Relaxed point defects in CdIn2SnP4 (I-42m)

Each is one defect in a periodic cell, named by the atoms that it adds and removes. Nearby atoms may have rearranged, and its site needn't be the most stable one. Unless it was free, the lattice is the bulk crystal's, which may come from another functional.

One interstitial In atom (Cd6In13P24Sn6, charge +1), relaxed in r2SCAN:
49
Lattice="2.9604 -8.8812 -5.8497 2.9604 8.8812 -5.8497 8.8812 -2.9604 5.8497" pbc="T T T"
In 5.929 -2.97 -8.788
In 8.758 -0.014 -8.764
In 5.923 2.938 -8.767
P 4.496 -4.434 -7.267
P 7.354 -1.481 -7.273
P 4.474 1.449 -7.298
Cd 8.905 -2.946 -5.853
Sn 5.814 5.836 -5.916
Sn 5.944 -5.907 -5.838
Cd 2.973 -2.951 -5.84
Sn 5.905 -0.006 -5.834
Cd 8.776 3.001 -5.774
Cd 3.055 8.841 -5.785
Sn 11.843 0 -5.703
P 4.482 -7.343 -4.398
P 7.369 -4.42 -4.404
P 13.345 -4.426 -4.376
P 4.459 -1.456 -4.381
P 7.346 1.439 -4.366
P 4.408 4.413 -4.405
P 10.368 -1.48 -4.34
In 8.884 -8.87 -3.038
In 8.867 5.821 -2.955
In 8.898 -5.783 -2.925
In 5.893 -2.965 -2.917
In 11.866 -2.964 -2.907
In 2.952 -0.016 -2.929
In 8.875 0.014 -2.915
In 5.905 2.968 -2.933
P 4.397 -4.436 -1.467
P 1.471 -1.508 -1.49
P 7.435 -1.523 -1.481
P 4.379 1.533 -1.484
P 10.371 1.508 -1.5
P 7.415 4.418 -1.457
P 10.392 -10.382 -1.376
P 7.372 -7.368 -1.37
P 10.364 -4.391 -1.417
Cd 5.911 0.011 -0.168
Sn 8.991 3.036 -0.062
Sn 8.87 -2.949 -0.002
Cd 11.823 -0.02 -0.037
P 7.427 -4.429 1.418
P 4.329 -1.567 1.368
P 10.351 -1.524 1.437
P 7.511 1.582 1.388
P 10.386 -7.408 1.48
In 8.883 -5.919 2.886
In 9.022 0.015 2.932
